Relaxed structures from a DFT study of one H2O molecule in fluorosilicate glass (SiOF) with 7% F (modelled as Si36F8O68)

They can include metastable forms, forms that only their symmetry keeps from distorting, and reference structures, such as a clean host or a free molecule. Many lattices were held, and may come from another functional. Learned potentials proposed many of the starting structures, and made any amorphous part.

A cell of the film with one added H2O (8 F, 2 H, 69 O and 36 Si atoms), relaxed in r2SCAN+rVV10:
115
Lattice="11.5914 -0.0916 -0.1831 -0.0939 12.4355 0.1593 -0.1826 0.161 11.8605" pbc="T T T"
O 5.002 0.051 -0.014
O 5.353 3.211 -0.021
Si 0.825 7.527 0.247
O 2.034 8.613 0.243
O 10.668 0.759 0.304
F 5.881 7.18 0.262
Si 8.918 4.236 0.392
O 1.433 6.048 0.475
O 8.886 11.136 0.581
Si 10.43 11.589 0.582
Si 2.825 5.301 0.739
Si 7.419 10.525 0.743
O 7.795 3.24 0.987
O 7.509 8.971 1.192
Si 6.242 3.004 1.296
O 2.539 3.807 1.272
O 11.405 7.796 1.266
Si 5.505 0.069 1.529
O 9.502 5.126 1.602
Si 6.566 7.721 1.58
O 6.543 11.355 1.839
O 6.107 1.522 1.881
F 3.61 6.098 1.865
O 11.103 11.178 1.981
O 7.395 6.523 2.258
F 5.761 4.027 2.407
F 0.895 2.202 2.464
O 5.42 8.168 2.624
Si 2.132 3.163 2.688
O 4.173 12.281 2.708
Si 8.784 5.928 2.817
Si 11.221 7.692 2.873
O 3.375 2.295 3.237
O 9.75 7.141 3.23
Si 10.747 10.657 3.459
O 11.272 9.138 3.563
Si 3.703 0.798 3.739
O 1.718 4.322 3.708
O 0.764 6.802 3.666
O 9.155 10.853 3.746
O 8.547 4.987 4.114
Si 5.287 7.882 4.202
O 2.347 0.174 4.302
Si 0.926 5.45 4.537
F 5.34 6.322 4.498
O 11.073 4.801 4.767
O 3.891 8.443 4.754
O -0.083 11.577 4.794
O 6.832 11.74 4.768
O 4.829 0.85 4.91
O 6.534 8.581 4.951
Si 8.38 11.366 5.08
O 9.475 2.829 5.342
H 6.147 4.302 5.333
Si 9.577 4.431 5.252
O 2.034 10.169 5.446
Si 1.393 11.649 5.416
O 9.244 0.201 5.523
H 5.694 2.893 5.719
Si 5.545 12.026 5.703
Si 3.469 9.561 5.842
O 4.569 10.745 5.802
O 1.799 5.773 5.853
O 6.318 3.591 5.968
O 8.346 10.127 6.134
Si 9.619 1.552 6.311
Si 7.443 8.8 6.263
O 8.365 7.513 6.452
O 9.317 5.115 6.697
O 11.142 1.502 6.868
O 1.371 12.243 6.91
O 2.982 3.818 7.236
O 6.046 12.381 7.192
Si 2.195 5.223 7.307
O 3.369 8.885 7.297
O 8.592 1.685 7.532
Si 8.915 6.443 7.522
F 6.49 8.972 7.518
Si 0.718 0.778 7.811
O 4.359 1.638 7.829
F 0.859 4.965 8.138
O 3.065 6.355 8.062
Si 5.477 0.6 8.349
Si 3.183 2.624 8.322
O 10.169 7.103 8.283
O 1.042 8.001 8.262
O 1.815 1.779 8.438
Si 2.659 7.9 8.353
O 7.755 6.148 8.607
Si 11.272 8.045 8.95
Si 8.048 2.044 8.982
O 10.854 9.622 8.973
O -0.043 12.29 9.118
O 6.622 1.325 9.224
O 7.884 3.622 9.164
O 4.71 11.904 9.454
O 3.624 3.279 9.73
Si 7.324 5.034 9.681
O 5.717 4.979 9.829
O 3.12 8.316 9.838
Si 0.048 10.91 9.938
O 9.096 1.52 10.092
O 1.606 10.478 10.095
F 0.017 2.355 10.421
Si 4.524 4.256 10.645
O -0.105 7.692 10.679
Si 2.621 9.468 10.861
Si 4.951 11.412 10.97
Si 10.271 2.056 11.055
O 8.052 5.33 11.113
O 6.45 10.825 11.183
O 11.003 11.02 11.221
O 3.546 5.38 11.276
O 3.898 10.269 11.39
O 9.939 3.501 11.674

A cell of the film with one added H2O (8 F, 2 H, 69 O and 36 Si atoms), relaxed in r2SCAN+rVV10:
115
Lattice="11.5914 -0.0916 -0.1831 -0.0939 12.4355 0.1593 -0.1826 0.161 11.8605" pbc="T T T"
O 5.025 0.042 -0.048
O 2.042 8.602 0.25
O 10.667 0.753 0.294
F 5.901 7.171 0.287
Si 0.828 7.523 0.252
Si 8.928 4.241 0.397
O 1.43 6.043 0.479
O 8.883 11.133 0.572
Si 10.429 11.585 0.577
Si 2.833 5.315 0.746
Si 7.426 10.515 0.755
O 7.802 3.246 0.989
O 7.522 8.966 1.21
Si 6.243 3.01 1.274
O 2.56 3.813 1.263
O 11.409 7.797 1.271
Si 5.502 0.072 1.504
O 9.502 5.145 1.6
Si 6.573 7.721 1.607
O 6.538 11.354 1.828
O 6.104 1.523 1.852
F 3.6 6.123 1.877
O 11.075 11.188 1.996
O 7.398 6.532 2.303
F 0.873 2.239 2.442
F 5.744 4.035 2.37
O 5.425 8.192 2.636
Si 2.135 3.168 2.673
O 4.16 12.276 2.663
Si 8.796 5.933 2.83
Si 11.233 7.696 2.878
O 3.357 2.272 3.211
O 9.764 7.145 3.244
Si 10.74 10.655 3.474
O 11.286 9.143 3.567
Si 3.688 0.776 3.709
O 1.744 4.33 3.697
O 0.777 6.806 3.67
O 9.148 10.826 3.783
O 8.591 4.976 4.118
Si 5.248 7.887 4.206
O 2.33 0.137 4.256
Si 0.964 5.455 4.537
F 5.264 6.333 4.488
O 3.854 8.48 4.73
O 11.122 4.789 4.791
O -0.1 11.577 4.814
O 6.822 11.719 4.771
O 4.804 0.814 4.879
O 6.493 8.563 4.994
Si 8.365 11.354 5.105
Si 9.622 4.421 5.25
O 9.482 2.818 5.33
Si 1.382 11.663 5.422
O 2.014 10.182 5.509
O 9.224 0.185 5.566
Si 5.53 12.024 5.7
O 1.849 5.785 5.844
O 4.569 10.735 5.839
Si 3.456 9.565 5.859
O 8.316 10.119 6.178
Si 9.599 1.553 6.33
Si 7.431 8.767 6.28
O 8.38 7.496 6.44
O 9.335 5.095 6.698
O 11.104 1.509 6.92
O 1.371 12.31 6.893
O 3.01 3.809 7.221
O 6.047 12.406 7.175
Si 2.223 5.213 7.296
O 3.389 8.851 7.298
O 8.53 1.764 7.5
Si 8.935 6.43 7.516
F 6.529 8.926 7.578
Si 0.713 0.799 7.83
O 4.348 1.618 7.873
F 0.873 4.949 8.101
O 3.085 6.331 8.081
Si 3.183 2.629 8.33
O 10.185 7.096 8.276
O 1.06 7.973 8.265
H 8.469 10.837 8.281
Si 5.488 0.586 8.353
Si 2.676 7.878 8.362
O 1.8 1.814 8.45
O 7.773 6.137 8.599
Si 11.291 8.034 8.948
Si 8.038 2.03 8.991
O 10.877 9.609 8.957
O 8.442 11.394 9.072
O -0.01 12.287 9.132
O 6.611 1.318 9.249
O 7.829 3.611 9.167
O 4.746 11.848 9.43
O 3.618 3.322 9.722
Si 7.325 5.039 9.686
H 7.787 10.986 9.66
O 5.714 5.029 9.826
O 3.13 8.306 9.845
Si 0.041 10.903 9.943
O 9.125 1.569 10.079
O 1.605 10.462 10.102
F 0.049 2.367 10.45
Si 4.528 4.287 10.638
O -0.102 7.689 10.682
Si 2.622 9.458 10.865
Si 4.958 11.388 10.957
Si 10.29 2.07 11.061
O 8.065 5.331 11.111
O 6.464 10.791 11.178
O 11.019 10.998 11.239
O 3.563 5.407 11.29
O 3.906 10.254 11.393
O 9.959 3.509 11.697
O 5.192 3.378 11.803

A cell of the film with one added H2O (8 F, 2 H, 69 O and 36 Si atoms), relaxed in r2SCAN+rVV10:
115
Lattice="11.5914 -0.0916 -0.1831 -0.0939 12.4355 0.1593 -0.1826 0.161 11.8605" pbc="T T T"
O 5.032 0.023 -0.032
O 10.648 0.759 0.309
F 5.895 7.168 0.284
Si 0.832 7.536 0.257
O 2.053 8.607 0.255
Si 8.9 4.251 0.4
O 1.425 6.05 0.475
O 8.935 11.098 0.585
Si 10.474 11.586 0.599
Si 2.814 5.3 0.748
Si 7.463 10.509 0.745
O 7.774 3.273 1.016
O 2.513 3.792 1.237
O 7.523 8.959 1.209
Si 6.218 3.009 1.286
O 11.416 7.812 1.277
Si 5.532 0.053 1.522
O 9.499 5.156 1.589
Si 6.568 7.72 1.604
O 6.588 11.361 1.826
O 6.102 1.52 1.858
F 3.584 6.084 1.892
O 11.121 11.202 2.017
O 7.391 6.526 2.299
F 5.686 4.027 2.372
F 0.803 2.264 2.476
O 5.415 8.182 2.632
Si 2.102 3.146 2.655
O 4.192 12.243 2.677
Si 8.794 5.939 2.826
Si 11.233 7.702 2.882
O 3.322 2.236 3.174
O 9.761 7.15 3.238
Si 10.741 10.663 3.482
O 11.276 9.146 3.578
Si 3.67 0.751 3.693
O 1.763 4.332 3.679
O 0.774 6.806 3.668
O 9.144 10.854 3.751
O 8.598 4.982 4.115
O 2.316 0.097 4.229
Si 5.255 7.883 4.208
Si 0.973 5.448 4.522
F 5.282 6.328 4.494
O 3.857 8.462 4.742
O 11.133 4.775 4.78
O -0.114 11.563 4.85
O 6.807 11.744 4.755
O 4.768 0.812 4.885
O 6.5 8.571 4.977
Si 8.354 11.37 5.075
Si 9.63 4.442 5.253
O 9.466 2.844 5.363
Si 1.382 11.644 5.424
O 9.212 0.213 5.518
O 2.009 10.161 5.519
Si 5.514 12.024 5.69
O 1.855 5.778 5.832
O 4.562 10.729 5.828
Si 3.456 9.552 5.864
O 8.315 10.137 6.135
Si 9.604 1.551 6.316
Si 7.426 8.801 6.272
O 8.369 7.526 6.453
O 9.354 5.138 6.693
O 11.114 1.492 6.896
O 1.401 12.313 6.889
O 3.02 3.814 7.226
O 6.032 12.396 7.173
Si 2.22 5.214 7.288
O 3.388 8.851 7.309
O 8.552 1.703 7.517
Si 8.93 6.461 7.521
F 6.496 8.962 7.546
Si 0.723 0.793 7.816
O 4.353 1.625 7.886
F 0.866 4.937 8.084
O 3.07 6.331 8.081
Si 3.181 2.633 8.329
O 10.167 7.132 8.298
O 1.053 7.985 8.279
Si 5.477 0.572 8.354
Si 2.67 7.879 8.371
O 1.794 1.821 8.451
O 7.763 6.132 8.59
Si 8.036 2.032 8.986
Si 11.285 8.063 8.963
O 10.891 9.644 8.985
O 0.002 12.293 9.13
O 6.629 1.283 9.237
O 7.832 3.608 9.155
O 4.735 11.851 9.446
O 3.59 3.307 9.74
Si 7.312 5.037 9.675
O 5.7 4.998 9.81
O 3.139 8.287 9.855
Si 0.1 10.919 9.963
O 9.113 1.529 10.073
O 1.651 10.456 10.088
F 0.014 2.389 10.45
Si 4.516 4.275 10.643
O -0.105 7.707 10.693
Si 2.65 9.45 10.874
Si 4.991 11.366 10.961
Si 10.258 2.06 11.072
O 8.037 5.328 11.105
H 1.724 1.563 11.209
O 6.496 10.806 11.181
O 11.049 11.018 11.242
O 3.559 5.397 11.3
O 3.945 10.227 11.399
H 2.975 0.8 11.699
O 9.909 3.501 11.684
O 2.008 0.823 11.764
O 5.18 3.357 11.801

A cell of the film with one added H2O (8 F, 2 H, 69 O and 36 Si atoms), relaxed in r2SCAN+rVV10:
115
Lattice="11.5914 -0.0916 -0.1831 -0.0939 12.4355 0.1593 -0.1826 0.161 11.8605" pbc="T T T"
O 5.02 -0.002 -0.058
O 10.123 3.307 -0.017
Si 0.776 7.513 0.234
O 2.034 8.54 0.233
O 10.547 0.721 0.324
F 5.876 7.12 0.323
O 1.319 6 0.438
Si 8.906 4.247 0.454
O 8.941 10.978 0.555
Si 10.442 11.551 0.592
Si 2.735 5.294 0.736
Si 7.438 10.479 0.753
O 7.755 3.326 1.104
O 2.493 3.766 1.192
Si 6.186 3.058 1.287
O 11.381 7.824 1.261
O 7.457 8.947 1.271
Si 5.526 0.071 1.482
O 9.503 5.21 1.599
Si 6.521 7.692 1.648
O 6.058 1.553 1.81
O 6.613 11.407 1.809
F 3.438 6.089 1.916
O 11.114 11.187 2.006
F 0.865 2.135 2.375
F 5.608 4.044 2.38
O 7.365 6.519 2.356
Si 2.095 3.104 2.604
O 5.343 8.123 2.66
O 4.203 12.251 2.664
Si 8.79 5.959 2.849
Si 11.22 7.713 2.872
O 3.339 2.248 3.158
O 9.747 7.182 3.258
Si 10.753 10.67 3.485
O 1.658 4.273 3.601
O 0.763 6.796 3.623
O 11.296 9.153 3.578
Si 3.699 0.764 3.682
O 9.163 10.868 3.777
O 8.624 4.975 4.119
O 2.341 0.114 4.215
Si 5.207 7.854 4.242
Si 0.979 5.438 4.471
F 5.231 6.305 4.561
O 11.159 4.814 4.832
O 3.813 8.446 4.775
O -0.097 11.596 4.831
O 6.832 11.751 4.765
O 4.795 0.829 4.875
O 6.462 8.559 4.979
Si 8.369 11.36 5.109
O 9.518 2.829 5.338
Si 9.651 4.434 5.256
Si 1.393 11.682 5.417
O 1.999 10.194 5.533
O 9.221 0.19 5.601
O 1.976 5.747 5.706
Si 5.526 12.027 5.679
O 4.56 10.738 5.777
Si 3.445 9.576 5.866
O 8.311 10.093 6.129
Si 9.607 1.566 6.344
Si 7.405 8.765 6.269
O 8.307 7.461 6.437
O 9.363 5.114 6.697
O 1.413 12.378 6.868
O 11.108 1.522 6.954
O 3.151 3.817 7.164
Si 2.35 5.215 7.168
O 6.022 12.364 7.171
O 3.385 8.916 7.331
O 8.536 1.809 7.511
Si 8.932 6.44 7.523
F 6.482 8.949 7.546
Si 0.763 0.849 7.824
F 0.967 4.923 7.929
O 4.42 1.623 7.97
O 3.118 6.364 7.991
O 10.164 7.22 8.204
Si 3.256 2.672 8.324
O 1.069 7.974 8.284
Si 5.509 0.509 8.385
O 1.838 1.901 8.412
Si 2.688 7.889 8.353
H 10.944 4.394 8.55
O 7.796 6.115 8.616
Si 11.282 8.091 8.93
Si 8.013 2.044 9.001
O 10.928 9.681 8.969
O 7.528 3.55 9.189
O 0.099 12.326 9.151
O 6.721 1.104 9.265
O 10.308 4.455 9.277
O 4.724 11.779 9.438
O 3.633 3.428 9.696
Si 7.292 5.049 9.702
O 3.153 8.257 9.848
O 5.686 5.204 9.882
O 9.162 1.64 10.05
H 10.835 4.776 10.023
Si 0.142 10.938 9.96
O 1.681 10.448 10.117
F 0.113 2.327 10.633
Si 4.518 4.39 10.644
O -0.158 7.702 10.663
Si 2.66 9.402 10.881
Si 4.974 11.327 10.967
Si 10.279 2.074 11.118
O 8.078 5.275 11.111
O 6.475 10.751 11.19
O 11.095 11.05 11.242
O 3.504 5.457 11.31
O 3.941 10.181 11.434
O 5.199 3.453 11.779

A cell of the film with one added H2O (8 F, 2 H, 69 O and 36 Si atoms), relaxed in r2SCAN+rVV10:
115
Lattice="11.5914 -0.0916 -0.1831 -0.0939 12.4355 0.1593 -0.1826 0.161 11.8605" pbc="T T T"
O 4.928 0.033 -0.004
F 5.843 7.184 0.247
Si 0.768 7.502 0.235
O 1.975 8.589 0.231
O 10.638 0.748 0.281
Si 8.856 4.213 0.379
O 1.379 6.023 0.458
O 8.823 11.151 0.573
Si 10.373 11.582 0.571
Si 2.78 5.294 0.733
Si 7.362 10.527 0.74
O 7.74 3.203 0.966
O 7.466 8.973 1.188
Si 6.183 2.985 1.274
O 2.509 3.8 1.276
O 11.349 7.766 1.256
Si 5.438 0.056 1.536
O 9.432 5.102 1.592
Si 6.52 7.722 1.57
O 6.484 11.349 1.841
O 6.033 1.513 1.88
F 3.551 6.11 1.854
O 11.041 11.169 1.972
O 7.342 6.521 2.254
F 5.707 4.03 2.367
F 0.849 2.203 2.456
O 5.369 8.169 2.609
Si 2.091 3.157 2.689
O 4.113 12.262 2.721
Si 8.724 5.91 2.809
Si 11.166 7.672 2.862
O 3.326 2.283 3.243
O 9.698 7.115 3.224
Si 10.685 10.641 3.448
O 11.21 9.122 3.544
Si 3.645 0.785 3.75
O 1.679 4.315 3.709
O 0.711 6.789 3.663
O 9.094 10.836 3.738
O 8.486 4.968 4.106
Si 5.233 7.874 4.184
O 2.283 0.171 4.311
Si 0.869 5.435 4.532
F 5.287 6.313 4.474
O 11.015 4.774 4.743
O 3.836 8.429 4.738
O -0.142 11.556 4.784
O 6.775 11.726 4.772
O 4.768 0.832 4.921
O 6.48 8.569 4.939
Si 8.323 11.348 5.075
Si 9.521 4.411 5.239
O 9.413 2.81 5.336
H 6.099 4.343 5.377
O 1.98 10.154 5.431
Si 1.331 11.63 5.411
O 9.192 0.181 5.516
Si 5.487 12.008 5.708
Si 3.412 9.543 5.83
O 4.513 10.726 5.8
H 5.59 2.981 5.853
O 1.725 5.761 5.859
O 6.253 3.66 6.047
O 8.294 10.107 6.127
Si 9.561 1.532 6.306
Si 7.388 8.782 6.252
O 8.305 7.491 6.438
O 9.272 5.099 6.684
O 11.082 1.485 6.867
O 1.298 12.208 6.911
O 2.917 3.798 7.223
O 5.986 12.357 7.2
Si 2.131 5.204 7.308
O 3.31 8.86 7.281
O 8.528 1.66 7.522
Si 8.859 6.424 7.509
F 6.434 8.953 7.507
Si 0.657 0.755 7.809
O 4.316 1.637 7.829
F 0.803 4.942 8.148
O 3.007 6.333 8.06
Si 3.124 2.609 8.314
O 10.111 7.089 8.269
Si 2.602 7.881 8.343
O 0.985 7.982 8.253
Si 5.42 0.586 8.353
O 1.764 1.752 8.425
O 7.702 6.127 8.595
Si 11.215 8.028 8.939
Si 7.994 2.023 8.976
O 10.798 9.605 8.963
O -0.104 12.277 9.123
O 6.57 1.303 9.228
O 7.832 3.601 9.153
O 4.641 11.898 9.46
O 3.549 3.276 9.721
Si 7.266 5.013 9.666
O 5.658 4.957 9.806
O 3.065 8.303 9.826
Si -0.013 10.891 9.935
O 9.049 1.502 10.08
O 1.547 10.461 10.09
F -0.038 2.359 10.393
Si 4.467 4.241 10.63
O -0.165 7.671 10.668
Si 2.563 9.449 10.853
Si 10.225 2.046 11.037
Si 4.883 11.401 10.974
O 7.985 5.308 11.103
O 6.386 10.823 11.184
O 10.937 10.993 11.216
O 3.507 5.371 11.275
O 3.838 10.249 11.386
O 9.884 3.488 11.66
O 5.118 3.343 11.811

A cell of the film with one added H2O (8 F, 2 H, 69 O and 36 Si atoms), relaxed in r2SCAN+rVV10:
115
Lattice="11.5914 -0.0916 -0.1831 -0.0939 12.4355 0.1593 -0.1826 0.161 11.8605" pbc="T T T"
O 10.201 3.328 -0.118
O 5.369 3.304 0.245
F 5.802 6.993 0.343
Si 0.899 7.664 0.292
O 2.031 8.83 0.279
Si 8.99 4.244 0.421
O 1.589 6.218 0.404
O 8.95 10.867 0.503
O 10.4 0.729 0.552
Si 2.842 5.261 0.625
Si 7.434 10.39 0.647
Si 10.402 11.549 0.614
O 7.876 3.269 1.054
O 2.319 3.805 1.08
O 7.414 8.845 1.115
Si 5.643 0.051 1.431
Si 6.355 2.984 1.465
O 9.559 5.188 1.594
Si 6.506 7.617 1.614
O -0.066 7.904 1.556
O 6.619 11.28 1.74
F 3.728 5.85 1.806
O 6.286 1.447 1.909
O 11.127 11.05 1.96
O 7.404 6.48 2.31
F 0.768 2.211 2.406
Si 2.05 3.131 2.517
O 4.244 12.243 2.511
F 5.957 3.883 2.7
O 5.385 8.087 2.678
Si 8.827 5.946 2.833
O 3.337 2.22 2.868
Si 11.281 7.687 2.966
O 9.781 7.167 3.248
Si 3.674 0.763 3.489
Si 10.766 10.633 3.474
O 1.752 4.3 3.582
O 11.307 9.127 3.675
O 9.17 10.843 3.73
O 0.783 6.77 3.8
O 2.334 0.058 3.99
O 8.639 5.003 4.13
Si 5.29 7.863 4.273
Si 0.994 5.349 4.548
F 5.344 6.319 4.614
O 6.832 11.812 4.646
O 4.753 0.857 4.715
O 11.159 4.676 4.817
O -0.088 11.617 4.78
O 3.911 8.435 4.862
O 6.557 8.598 4.957
Si 8.368 11.428 5.017
Si 9.633 4.48 5.305
Si 1.435 11.701 5.287
O 9.234 0.283 5.419
H 2.847 3.312 5.352
O 2.046 10.209 5.376
O 9.342 2.913 5.501
O 2.569 2.414 5.58
Si 5.53 12.104 5.56
O 4.595 10.802 5.731
O 1.953 5.524 5.838
Si 3.474 9.643 5.844
H 3.393 1.981 5.859
O 8.288 10.241 6.127
Si 9.672 1.554 6.3
Si 7.417 8.897 6.286
O 8.364 7.646 6.564
O 11.242 1.556 6.684
O 9.405 5.277 6.696
O 1.54 12.378 6.751
O 6.14 0.096 6.871
Si 2.246 5.324 7.408
O 3.316 9.127 7.359
F 6.421 9.092 7.506
O 8.794 1.504 7.641
Si 8.918 6.536 7.583
Si 0.812 0.85 7.66
O 3.146 4.035 7.701
O 4.347 1.686 7.783
O 3.037 6.594 7.986
Si 5.51 0.661 8.242
F 0.853 5.148 8.156
O 0.981 8.157 8.306
O 10.124 7.191 8.423
Si 2.603 8.099 8.371
O 1.818 1.838 8.456
Si 3.223 2.625 8.484
O 7.73 6.121 8.607
O -0.018 12.322 8.894
Si 8.134 2.007 8.996
O 8.04 3.609 9.037
Si 11.233 8.169 9.034
O 6.648 1.392 9.122
O 10.79 9.736 9.052
O 4.812 11.919 9.337
Si 7.398 4.95 9.662
O 5.805 4.742 9.867
O 3.074 8.441 9.874
Si 0.047 11.06 9.883
O 3.772 2.956 9.971
O 1.601 10.615 10.056
O 9.031 1.517 10.239
F 0.013 2.056 10.662
Si 4.599 4.112 10.749
O -0.102 7.841 10.762
Si 2.609 9.636 10.866
Si 5.048 11.462 10.866
O 8.132 5.263 11.082
O 6.493 10.744 11.077
Si 10.215 1.978 11.233
O 3.55 5.282 11.153
O 11.063 11.319 11.162
O 3.901 10.44 11.35
O 5.066 0.302 11.716

A cell of the film with one added H2O (8 F, 2 H, 69 O and 36 Si atoms), relaxed in r2SCAN+rVV10:
115
Lattice="11.8931 -0.1358 -0.2051 -0.1372 11.8298 0.1637 -0.206 0.1629 12.0272" pbc="T T T"
F 10.08 0.373 0.012
O 5.885 3.305 0.019
O 11.08 3.804 0.225
F 3.313 0.061 0.625
Si 0.618 3.24 0.69
O 0.433 1.644 0.849
O 7.178 7.99 0.852
O 6.098 5.604 1.282
O 2.33 7.02 1.321
Si 5.579 4.074 1.406
O 3.989 4.032 1.748
O 1.3 3.907 1.975
Si 6.582 6.986 1.962
O 4.221 10.1 2.331
Si 3.361 11.467 2.295
O 6.404 3.331 2.579
O 5.285 7.686 2.615
Si 2.704 4.087 2.746
F 9.89 2.133 2.822
O 4.24 0.855 2.9
Si 2.086 6.965 2.916
O 1.925 11.202 2.95
O 11.642 0.314 3.1
O 7.713 6.704 3.083
O 0.513 7.149 3.226
Si 4.378 8.812 3.307
O 2.647 5.541 3.465
O -0.139 9.691 3.543
O 2.926 8.163 3.623
O 2.768 2.882 3.821
Si 10.569 1.198 3.898
O 10.008 7.685 3.93
Si 11.566 8.065 3.924
Si 0.607 11.078 3.857
Si 6.553 3.021 4.146
Si 3.864 1.751 4.207
O 7.608 1.849 4.398
Si 8.488 7.352 4.352
O 9.513 0.197 4.619
O 5.058 9.289 4.688
O 5.146 2.537 4.761
O 7.718 8.708 4.765
O 7.005 4.351 4.921
O 6.86 11.136 4.92
O 11.266 2.126 4.998
Si 8.009 0.493 5.145
Si 6.508 9.612 5.3
O 3.334 0.772 5.352
O 0.98 11.216 5.434
O 8.535 6.347 5.617
O 0.348 8.185 5.59
F 9.432 3.959 5.753
H 4.904 6.222 5.756
Si 8.125 4.836 5.968
O 5.646 6.744 6.092
Si 2.066 0.3 6.225
O 0.609 4.137 6.523
Si 0.077 2.607 6.601
O 7.95 0.675 6.747
O 1.327 1.607 6.795
H 5.283 7.263 6.827
F 6.388 9.47 6.876
Si 0.231 8.11 7.181
O 10.742 8.71 7.412
O 7.676 4.51 7.473
O 2.702 5.455 7.519
Si 1.09 5.182 7.641
O 0.253 6.552 7.58
O 2.484 11.267 7.614
O 10.988 2.301 7.66
F 11.307 11.197 7.785
O 1.474 8.836 7.917
Si 8.236 0.058 8.203
O 5.149 4.644 8.236
O 8.885 10.464 8.216
Si 10.411 9.983 8.334
Si 2.299 10.045 8.622
Si 6.684 4.557 8.736
Si 3.858 5.496 8.665
F 9.353 6.765 8.698
O 4.331 7.022 8.885
O 9.126 1.1 9.044
O 3.764 9.522 9.036
Si 10.416 2.063 9.132
O 0.835 4.522 9.103
O 6.738 11.665 9.202
O 7.096 5.859 9.625
O 6.825 3.235 9.658
O 9.981 3.471 9.804
Si 4.222 8.26 9.922
O 10.854 9.721 9.862
Si 8.486 6.603 10.01
O 1.511 10.496 9.959
O 11.458 1.307 10.132
O 3.243 4.917 10.053
Si 1.674 4.805 10.454
O 8.206 8.074 10.592
O 5.634 8.509 10.612
Si 6.408 11.634 10.786
Si 0.316 10.053 10.947
F 4.856 11.372 10.938
O 9.321 5.698 11.052
O 1.173 6.201 11.102
O 3.135 7.951 11.072
Si 6.918 2.815 11.228
Si 9.625 4.12 11.25
O 6.876 1.205 11.337
Si 7.001 8.793 11.404
O 1.427 3.606 11.474
O 7.203 10.4 11.482
Si 11.4 0.679 11.628
O 0.68 8.692 11.725
O 8.31 3.382 11.842
Si 1.778 7.515 11.817
O 0.059 11.198 12.051

A cell of the film with one added H2O (8 F, 2 H, 69 O and 36 Si atoms), relaxed in r2SCAN+rVV10:
115
Lattice="11.8931 -0.1358 -0.2051 -0.1372 11.8298 0.1637 -0.206 0.1629 12.0272" pbc="T T T"
F 10.073 0.394 0.002
O 5.888 3.287 0.057
O 11.108 3.777 0.171
Si 0.648 3.223 0.651
O 0.46 1.624 0.798
O 7.128 7.959 0.816
F 3.095 11.746 0.782
O 6.106 5.587 1.313
O 2.354 7.036 1.333
Si 5.574 4.066 1.436
H 8.721 10.608 1.465
O 3.983 4.033 1.77
O 1.299 3.871 1.96
Si 6.572 6.988 1.966
O 8.796 10.146 2.312
Si 3.311 11.416 2.306
O 4.235 10.099 2.417
H 9.741 10.154 2.526
O 6.39 3.325 2.615
O 5.269 7.67 2.621
O 4.142 0.87 2.84
F 9.868 2.131 2.816
Si 2.686 4.086 2.754
Si 2.081 6.974 2.921
O 1.884 11.114 2.976
O 11.618 0.312 3.077
O 7.706 6.742 3.095
O 0.502 7.188 3.196
Si 4.384 8.784 3.355
O 11.637 9.567 3.377
O 2.595 5.537 3.465
O 2.923 8.153 3.655
Si 10.566 1.213 3.895
O 2.756 2.9 3.852
Si 11.559 8.051 3.948
Si 0.557 11.065 3.875
O 10.02 7.615 4.024
Si 3.822 1.728 4.186
Si 6.527 2.987 4.175
O 7.625 1.852 4.41
Si 8.474 7.351 4.384
O 9.539 0.222 4.667
O 5.091 9.192 4.747
O 5.135 2.441 4.761
O 7.729 8.685 4.879
O 6.857 11.138 4.854
O 11.305 2.154 4.956
O 6.944 4.306 4.994
Si 8.008 0.478 5.132
O 3.283 0.718 5.298
Si 6.524 9.637 5.325
O 0.907 11.219 5.454
O 8.424 6.323 5.639
O 0.415 8.187 5.578
F 9.44 3.954 5.681
Si 8.123 4.786 5.974
Si 2.032 0.293 6.218
O 0.614 4.154 6.522
Si 0.087 2.625 6.577
O 7.899 0.616 6.737
O 1.333 1.622 6.785
F 6.403 9.595 6.904
Si 0.254 8.117 7.17
O 10.756 8.731 7.348
O 7.745 4.474 7.502
O 2.708 5.489 7.5
O 10.977 2.299 7.619
Si 1.105 5.2 7.638
O 0.248 6.56 7.574
O 2.462 11.271 7.605
F 11.297 11.208 7.808
O 1.477 8.837 7.939
O 5.216 4.758 8.14
Si 8.219 0.024 8.194
O 8.885 10.438 8.222
Si 10.415 9.967 8.316
Si 3.888 5.533 8.618
Si 2.296 10.059 8.628
Si 6.71 4.583 8.733
F 9.364 6.833 8.669
O 4.304 7.05 8.926
O 9.111 1.092 9.001
O 3.764 9.565 9.049
Si 10.404 2.049 9.09
O 0.862 4.539 9.102
O 6.743 11.635 9.23
O 7.146 5.875 9.625
O 6.761 3.265 9.668
O 9.97 3.456 9.763
O 10.867 9.654 9.832
Si 4.255 8.308 9.925
O 3.312 4.849 9.984
Si 8.533 6.632 9.999
O 1.501 10.519 9.96
O 11.441 1.289 10.094
Si 1.752 4.795 10.428
O 5.701 8.585 10.533
O 8.256 8.088 10.619
Si 6.443 11.638 10.818
Si 0.313 10.027 10.931
O 9.4 5.712 11
F 4.897 11.379 11.016
O 1.31 6.211 11.076
O 3.223 8.03 11.14
Si 6.917 2.837 11.231
Si 9.649 4.126 11.206
O 6.926 1.225 11.334
Si 7.032 8.806 11.401
O 1.479 3.607 11.457
O 7.259 10.417 11.528
Si 11.395 0.669 11.592
O 0.714 8.677 11.707
O 8.312 3.435 11.809
Si 1.851 7.536 11.82
O -0.001 11.165 12.031
